Relaxed crystal structures

Rb2AuBr (P4/mmm), relaxed in r2SCAN:
{"group": "P4/mmm", "cell": {"a": 4.106, "c": 8.294}, "sites": [["Au", "1a", 0, 0, 0], ["Br", "1b", 0, 0, 0.5], ["Rb", "2h", 0.5, 0.5, 0.2542]]}

Rb2AuI (P4/mmm), relaxed in r2SCAN:
{"group": "P4/mmm", "cell": {"a": 4.289, "c": 8.53}, "sites": [["Au", "1a", 0, 0, 0], ["I", "1b", 0, 0, 0.5], ["Rb", "2h", 0.5, 0.5, 0.2399]]}
